Relaxed structures from a DFT study of SiCl4 adsorbed on bare anatase TiO2(001)

They can include metastable forms and reference structures, such as a clean host or a free molecule. Learned potentials proposed many of the starting structures, and made any amorphous part.

A slab (Cl4O72SiTi36), relaxed in r2SCAN+rVV10 with the first 54 atoms held:
113
Lattice="11.3252 0 0 0 11.3252 0 0 0 29" pbc="T T F"
O 3.769 2.027 5
O 7.544 2.027 5
O 11.319 2.027 5
O 3.769 5.802 5
O 7.544 5.802 5
O 11.319 5.802 5
O 3.769 9.577 5
O 7.544 9.577 5
O 11.319 9.577 5
Ti 3.769 3.681 5.552
Ti 7.544 3.681 5.552
Ti 11.319 3.681 5.552
Ti 3.769 7.456 5.552
Ti 7.544 7.456 5.552
Ti 11.319 7.456 5.552
Ti 3.769 11.231 5.552
Ti 7.544 11.231 5.552
Ti 11.319 11.231 5.552
O 1.882 0.134 5.915
O 5.657 0.134 5.915
O 9.432 0.134 5.915
O 1.882 3.909 5.915
O 5.657 3.909 5.915
O 9.432 3.909 5.915
O 1.882 7.684 5.915
O 5.657 7.684 5.915
O 9.432 7.684 5.915
O 3.769 3.637 7.476
O 7.544 3.637 7.476
O 11.319 3.637 7.476
O 3.769 7.412 7.476
O 7.544 7.412 7.476
O 11.319 7.412 7.476
O 3.769 11.187 7.476
O 7.544 11.187 7.476
O 11.319 11.187 7.476
Ti 1.881 3.761 7.87
Ti 5.657 3.761 7.87
Ti 9.432 3.761 7.87
Ti 1.881 7.536 7.87
Ti 5.657 7.536 7.87
Ti 9.432 7.536 7.87
Ti 1.881 11.311 7.87
Ti 5.657 11.311 7.87
Ti 9.432 11.311 7.87
O 1.881 1.839 8.29
O 5.657 1.839 8.29
O 9.432 1.839 8.29
O 1.881 5.614 8.29
O 5.657 5.614 8.29
O 9.432 5.614 8.29
O 1.881 9.389 8.29
O 5.657 9.389 8.29
O 9.432 9.389 8.29
O 1.892 3.725 9.853
O 5.662 3.722 9.857
O 9.425 3.722 9.859
O 1.905 7.507 9.857
O 5.648 7.507 9.859
O 9.402 7.507 9.852
O 1.851 11.28 9.863
O 5.657 11.276 9.863
O 9.468 11.282 9.861
Ti 1.925 5.641 10.241
Ti 9.383 5.642 10.24
Ti 1.87 1.862 10.283
Ti 5.665 1.874 10.288
Ti 9.466 1.86 10.293
Ti 5.654 5.653 10.265
Ti 1.842 9.423 10.286
Ti 5.649 9.428 10.296
Ti 9.453 9.421 10.282
O 11.317 5.589 10.564
O 7.564 1.746 10.69
O 0.003 1.841 10.719
O 3.773 1.754 10.679
O 3.783 5.521 10.655
O 7.526 5.521 10.651
O 3.745 9.323 10.698
O 7.546 9.322 10.686
O 11.315 9.305 10.671
O 1.882 1.973 12.238
O 5.667 1.994 12.246
O 1.886 5.714 12.19
O 5.656 5.78 12.228
O 9.418 5.757 12.183
O 5.648 9.516 12.249
O 9.461 9.536 12.242
O 9.464 1.938 12.276
O 1.825 9.543 12.28
Ti 11.314 5.63 12.418
Ti 7.56 1.749 12.605
Ti 3.778 1.764 12.602
Ti 3.777 5.548 12.594
Ti 7.536 5.551 12.591
Ti 3.747 9.317 12.607
Ti 7.55 9.318 12.603
Ti 0.021 2.087 12.702
Ti 11.304 9.19 12.69
O 11.266 3.895 12.935
O 0.009 7.471 12.936
O 3.774 0.101 13.113
O 7.542 0.085 13.127
O 3.776 3.898 13.138
O 7.556 3.899 13.13
O 3.737 7.648 13.128
O 7.562 7.653 13.132
O 0.002 0.223 13.515
Si 0.125 0.182 15.143
Cl 0.609 2.372 15.138
Cl 10.951 9.253 15.08
Cl 1.905 11.048 16.079
Cl 9.796 0.493 16.334

A slab (Cl4O72SiTi36), relaxed in r2SCAN+rVV10 with the first 54 atoms held:
113
Lattice="11.3252 0 0 0 11.3252 0 0 0 29" pbc="T T F"
O 3.769 2.027 5
O 7.544 2.027 5
O 11.319 2.027 5
O 3.769 5.802 5
O 7.544 5.802 5
O 11.319 5.802 5
O 3.769 9.577 5
O 7.544 9.577 5
O 11.319 9.577 5
Ti 3.769 3.681 5.552
Ti 7.544 3.681 5.552
Ti 11.319 3.681 5.552
Ti 3.769 7.456 5.552
Ti 7.544 7.456 5.552
Ti 11.319 7.456 5.552
Ti 3.769 11.231 5.552
Ti 7.544 11.231 5.552
Ti 11.319 11.231 5.552
O 1.882 0.134 5.915
O 5.657 0.134 5.915
O 9.432 0.134 5.915
O 1.882 3.909 5.915
O 5.657 3.909 5.915
O 9.432 3.909 5.915
O 1.882 7.684 5.915
O 5.657 7.684 5.915
O 9.432 7.684 5.915
O 3.769 3.637 7.476
O 7.544 3.637 7.476
O 11.319 3.637 7.476
O 3.769 7.412 7.476
O 7.544 7.412 7.476
O 11.319 7.412 7.476
O 3.769 11.187 7.476
O 7.544 11.187 7.476
O 11.319 11.187 7.476
Ti 1.881 3.761 7.87
Ti 5.657 3.761 7.87
Ti 9.432 3.761 7.87
Ti 1.881 7.536 7.87
Ti 5.657 7.536 7.87
Ti 9.432 7.536 7.87
Ti 1.881 11.311 7.87
Ti 5.657 11.311 7.87
Ti 9.432 11.311 7.87
O 1.881 1.839 8.29
O 5.657 1.839 8.29
O 9.432 1.839 8.29
O 1.881 5.614 8.29
O 5.657 5.614 8.29
O 9.432 5.614 8.29
O 1.881 9.389 8.29
O 5.657 9.389 8.29
O 9.432 9.389 8.29
O 1.89 3.725 9.854
O 5.661 3.722 9.857
O 9.426 3.722 9.859
O 1.905 7.507 9.857
O 5.648 7.507 9.859
O 9.402 7.507 9.852
O 1.851 11.28 9.863
O 5.657 11.276 9.863
O 9.466 11.282 9.861
Ti 1.925 5.64 10.241
Ti 9.382 5.641 10.24
Ti 1.869 1.862 10.283
Ti 5.665 1.874 10.288
Ti 9.466 1.86 10.293
Ti 5.654 5.653 10.265
Ti 1.842 9.423 10.286
Ti 5.649 9.428 10.296
Ti 9.452 9.421 10.282
O 11.317 5.591 10.564
O 7.563 1.747 10.69
O 0.002 1.84 10.718
O 3.772 1.753 10.68
O 3.783 5.52 10.655
O 7.526 5.521 10.651
O 3.745 9.323 10.697
O 7.545 9.321 10.686
O 11.315 9.307 10.67
O 1.88 1.97 12.239
O 5.666 1.993 12.247
O 1.886 5.715 12.19
O 5.655 5.779 12.229
O 9.418 5.756 12.183
O 5.648 9.515 12.249
O 9.46 9.536 12.241
O 9.463 1.937 12.276
O 1.825 9.543 12.279
Ti 11.314 5.631 12.417
Ti 7.559 1.748 12.605
Ti 3.777 1.762 12.602
Ti 3.776 5.547 12.594
Ti 7.535 5.55 12.592
Ti 3.747 9.317 12.607
Ti 7.549 9.317 12.603
Ti 0.019 2.086 12.702
Ti 11.304 9.193 12.688
O 11.269 3.894 12.93
O 0.009 7.473 12.932
O 3.773 0.099 13.115
O 7.541 0.085 13.126
O 3.775 3.897 13.138
O 7.555 3.899 13.13
O 3.737 7.647 13.128
O 7.561 7.652 13.132
O 0 0.213 13.513
Si 0.108 0.174 15.142
Cl 0.577 2.37 15.138
Cl 10.954 9.244 15.082
Cl 1.883 11.059 16.097
Cl 9.764 0.478 16.314

A slab (Cl4O72SiTi36), relaxed in r2SCAN+rVV10 with the first 54 atoms held:
113
Lattice="11.3252 0 0 0 11.3252 0 0 0 29" pbc="T T F"
O 3.769 2.027 5
O 7.544 2.027 5
O 11.319 2.027 5
O 3.769 5.802 5
O 7.544 5.802 5
O 11.319 5.802 5
O 3.769 9.577 5
O 7.544 9.577 5
O 11.319 9.577 5
Ti 3.769 3.681 5.552
Ti 7.544 3.681 5.552
Ti 11.319 3.681 5.552
Ti 3.769 7.456 5.552
Ti 7.544 7.456 5.552
Ti 11.319 7.456 5.552
Ti 3.769 11.231 5.552
Ti 7.544 11.231 5.552
Ti 11.319 11.231 5.552
O 1.882 0.134 5.915
O 5.657 0.134 5.915
O 9.432 0.134 5.915
O 1.882 3.909 5.915
O 5.657 3.909 5.915
O 9.432 3.909 5.915
O 1.882 7.684 5.915
O 5.657 7.684 5.915
O 9.432 7.684 5.915
O 3.769 3.637 7.476
O 7.544 3.637 7.476
O 11.319 3.637 7.476
O 3.769 7.412 7.476
O 7.544 7.412 7.476
O 11.319 7.412 7.476
O 3.769 11.187 7.476
O 7.544 11.187 7.476
O 11.319 11.187 7.476
Ti 1.881 3.761 7.87
Ti 5.657 3.761 7.87
Ti 9.432 3.761 7.87
Ti 1.881 7.536 7.87
Ti 5.657 7.536 7.87
Ti 9.432 7.536 7.87
Ti 1.881 11.311 7.87
Ti 5.657 11.311 7.87
Ti 9.432 11.311 7.87
O 1.881 1.839 8.29
O 5.657 1.839 8.29
O 9.432 1.839 8.29
O 1.881 5.614 8.29
O 5.657 5.614 8.29
O 9.432 5.614 8.29
O 1.881 9.389 8.29
O 5.657 9.389 8.29
O 9.432 9.389 8.29
O 1.92 7.506 9.842
O 9.375 7.506 9.846
O 1.89 3.73 9.86
O 5.652 3.716 9.863
O 9.426 3.725 9.861
O 5.674 7.507 9.857
O 1.826 11.282 9.872
O 5.65 11.282 9.867
O 9.495 11.284 9.869
Ti 1.928 5.636 10.236
Ti 9.385 5.636 10.237
Ti 1.851 1.857 10.292
Ti 5.639 1.875 10.31
Ti 9.48 1.853 10.29
Ti 5.656 5.652 10.266
Ti 1.844 9.408 10.275
Ti 5.661 9.427 10.29
Ti 9.465 9.409 10.277
O 3.785 5.544 10.642
O 7.53 5.508 10.649
O 11.315 5.655 10.572
O 3.752 1.77 10.715
O 7.562 1.757 10.714
O 11.32 1.92 10.694
O 11.317 9.24 10.664
O 3.756 9.308 10.672
O 7.56 9.341 10.682
O 1.879 5.773 12.175
O 5.666 5.78 12.223
O 9.422 5.77 12.178
O 1.828 9.466 12.242
O 5.66 9.486 12.237
O 9.483 9.487 12.243
O 1.84 1.931 12.274
O 9.493 1.909 12.311
O 5.644 1.96 12.282
Ti 11.319 5.745 12.436
Ti 7.552 1.74 12.609
Ti 7.538 5.544 12.584
Ti 3.776 5.58 12.588
Ti 3.755 9.289 12.578
Ti 7.56 9.308 12.598
Ti 3.743 1.706 12.652
Ti 11.317 2.309 12.732
Ti 11.317 9.097 12.701
O 3.768 0.004 13.033
O 7.549 0.069 13.123
O 3.752 3.938 13.107
O 7.567 3.886 13.12
O 11.299 4.028 13.059
O 7.567 7.643 13.129
O 11.309 7.422 13.219
O 3.754 7.631 13.15
O 0.223 1.824 14.507
Cl 11.302 10.191 14.638
Cl 3.099 1.776 15.432
Si 1.105 2.257 15.754
Cl 1.046 4.259 16.096
Cl 0.548 1.29 17.435
